Relaxed point defects in LaReIrSi2 (I-4m2)

Each is one defect in a periodic cell, named by the atoms that it adds and removes. Nearby atoms may have rearranged, and its site needn't be the most stable one. Unless it was free, the lattice is the bulk crystal's, which may come from another functional.

One La vacancy (Ir10La9Re10Si20), relaxed in r2SCAN:
49
Lattice="-8.5019 4.251 0 -6.3764 -6.3764 -5.0172 -4.251 0 10.0343" pbc="T T T"
Si -8.498 -4.272 -3.671
Re -10.627 -4.251 -2.525
Re -6.375 -4.293 -2.539
Ir -12.772 -2.127 -2.509
Ir -8.504 -2.133 -2.517
Re -10.638 0.01 -2.502
Si -6.373 -2.159 -1.398
Si -14.879 -2.127 -1.366
Si -10.645 -2.131 -1.395
Si -10.608 2.131 -1.342
La -8.497 -4.251 -0.001
La -12.766 -0.011 0.001
La -8.501 -0.006 -0.011
La -4.246 -0.008 0
Si -10.626 2.143 1.345
Si -6.379 2.142 1.34
Si -14.907 -2.127 1.398
Si -10.638 -2.141 1.399
Si -6.374 -2.125 1.371
Ir -10.629 -4.266 2.507
Re -17.045 -2.125 2.536
Re -12.767 -2.129 2.525
Re -8.499 -2.121 2.509
Re -4.245 -2.131 2.506
Ir -14.889 0.005 2.516
Ir -10.633 0.008 2.503
Ir -6.372 0.01 2.496
Ir -2.109 -0.001 2.516
Re -8.502 2.168 2.472
Si -12.756 0.004 3.648
Si -8.5 0.033 3.62
Si -4.236 0.001 3.625
Si -12.736 -4.256 3.673
Si -8.519 -4.25 3.668
La -14.886 -2.121 5.023
La -10.616 -2.117 5.017
La -6.381 -2.105 5.013
La -10.609 2.124 5.028
La -6.392 2.115 5.02
Si -8.504 -4.266 6.362
Si -12.751 0.017 6.419
Si -8.47 -0.002 6.41
Si -4.248 0.001 6.383
Ir -8.487 -2.138 7.525
Re -10.613 -0.005 7.535
Ir -12.75 2.143 7.525
Ir -8.501 2.123 7.542
Re -6.333 -0.001 7.553
Si -10.641 2.126 8.686

One Re vacancy (Ir10La10Re9Si20), relaxed in r2SCAN:
49
Lattice="-8.5019 4.251 0 -6.3764 -6.3764 -5.0172 -4.251 0 10.0343" pbc="T T T"
La -6.382 -6.336 -4.968
Si -8.447 -4.249 -3.539
Re -10.615 -4.257 -2.513
Ir -12.74 -2.143 -2.51
Ir -8.515 -2.109 -2.508
Re -10.641 0.004 -2.509
Si -6.377 -2.176 -1.479
Si -14.881 -2.072 -1.487
Si -10.628 -2.127 -1.343
Si -10.607 2.128 -1.343
La -8.464 -4.253 -0.039
La -12.801 -0.003 -0.044
La -8.493 0.003 -0.008
La -4.259 0.007 -0.004
Si -10.629 -2.122 1.348
Si -14.879 -2.105 1.398
Si -6.387 -2.144 1.384
Si -10.631 2.105 1.351
Si -6.369 2.11 1.359
Ir -10.628 -4.25 2.478
Re -17.011 -2.123 2.511
Re -12.746 -2.114 2.512
Re -8.512 -2.131 2.512
Re -4.257 -2.137 2.494
Ir -14.882 0.002 2.539
Ir -10.629 -0.007 2.508
Ir -6.384 -0.006 2.51
Ir -2.141 -0.017 2.503
Re -8.5 2.131 2.513
Si -8.53 -4.252 3.64
Si -12.732 -4.243 3.633
Si -12.744 0.003 3.663
Si -8.51 -0.004 3.652
Si -4.264 -0.016 3.655
La -14.879 -2.123 5.027
La -6.377 -2.13 5.02
La -10.612 2.124 5.009
La -6.386 2.122 5.016
La -10.625 -2.164 5.071
Si -12.758 0.015 6.377
Si -8.489 0.013 6.387
Si -4.251 -0.002 6.371
Si -8.557 -4.252 6.501
Ir -8.484 -2.112 7.532
Re -10.624 -0.005 7.529
Re -6.366 0 7.542
Ir -12.747 2.13 7.53
Ir -8.499 2.132 7.529
Si -10.628 2.128 8.67

One Ir vacancy (Ir9La10Re10Si20), relaxed in r2SCAN:
49
Lattice="-8.5019 4.251 0 -6.3764 -6.3764 -5.0172 -4.251 0 10.0343" pbc="T T T"
Si -8.509 -4.253 -3.652
Re -6.378 -4.257 -2.514
Re -10.622 -4.249 -2.504
Ir -12.752 -2.12 -2.507
Ir -8.503 -2.126 -2.513
Re -10.628 0.002 -2.508
Si -14.879 -2.125 -1.37
Si -10.626 -2.122 -1.37
Si -6.377 -2.133 -1.379
Si -10.625 2.128 -1.372
La -8.495 -4.253 0.018
La -12.757 0 0.019
La -8.492 0.016 -0.019
La -4.255 0.01 -0.014
La -0.015 0.001 0.015
Si -10.625 -2.127 1.344
Si -14.879 -2.129 1.4
Si -6.376 -2.117 1.389
Si -10.62 2.123 1.361
Si -6.37 2.128 1.377
Ir -10.627 -4.246 2.503
Re -17.008 -2.111 2.508
Re -12.749 -2.121 2.505
Re -8.5 -2.132 2.504
Re -4.253 -2.131 2.507
Ir -10.625 -0.007 2.503
Ir -6.374 -0.007 2.508
Ir -2.127 -0.004 2.512
Re -8.5 2.123 2.508
Si -12.751 -4.257 3.65
Si -8.522 -4.245 3.637
Si -12.737 -0.004 3.626
Si -8.502 -0.001 3.649
Si -4.249 0.005 3.655
La -14.879 -2.121 4.989
La -10.628 -2.124 5.047
La -6.372 -2.129 4.991
La -10.609 2.109 5.017
La -6.388 2.116 5.002
Si -8.498 -4.253 6.385
Si -12.757 0.002 6.386
Si -8.498 0 6.392
Si -4.259 0.004 6.367
Ir -8.501 -2.131 7.523
Re -10.628 0.003 7.528
Re -6.371 -0.001 7.519
Ir -12.749 2.133 7.516
Ir -8.502 2.133 7.526
Si -10.627 2.129 8.666

One Si vacancy (Ir10La10Re10Si19), relaxed in r2SCAN:
49
Lattice="-8.5019 4.251 0 -6.3764 -6.3764 -5.0172 -4.251 0 10.0343" pbc="T T T"
Si -8.497 -4.293 -3.607
Re -6.372 -4.467 -2.468
Re -10.643 -4.266 -2.511
Ir -12.766 -2.206 -2.546
Ir -8.498 -2.155 -2.515
Re -10.608 -0.02 -2.507
Si -6.383 -2.218 -1.415
Si -10.625 -2.142 -1.372
Si -10.63 2.109 -1.379
La -12.795 -0.053 -0.055
La -8.471 -4.288 -0.035
La -12.772 -4.242 0.015
La -8.503 0.038 0.03
La -4.245 -0.012 0
Si -10.655 2.092 1.305
Si -6.373 2.088 1.312
Si -10.616 -2.115 1.357
Si -6.39 -2.13 1.359
Si -14.868 -2.12 1.491
Ir -10.616 -4.246 2.494
Re -17.007 -2.127 2.521
Re -12.73 -2.106 2.529
Re -8.505 -2.075 2.517
Re -4.263 -2.119 2.496
Ir -2.117 -0.081 2.477
Ir -10.626 0.039 2.494
Ir -6.39 0.026 2.501
Ir -14.875 0.025 2.551
Re -8.509 2.681 2.557
Si -12.732 -4.251 3.646
Si -8.505 -4.229 3.643
Si -8.512 0.139 3.58
Si -12.738 0.022 3.678
Si -4.25 -0.004 3.655
La -10.605 -2.154 5.043
La -14.884 -2.129 5.029
La -6.388 -2.118 5.019
La -10.606 2.122 5.039
Si -8.5 -4.286 6.426
Si -12.74 -0.008 6.378
Si -8.514 0.006 6.395
Si -4.249 -0.003 6.379
Ir -8.506 -2.153 7.518
Re -10.63 -0.036 7.541
Re -6.381 -0.007 7.512
Ir -12.752 2.117 7.523
Ir -8.496 2.109 7.569
Si -10.635 2.106 8.671
La -4.257 0.007 9.975
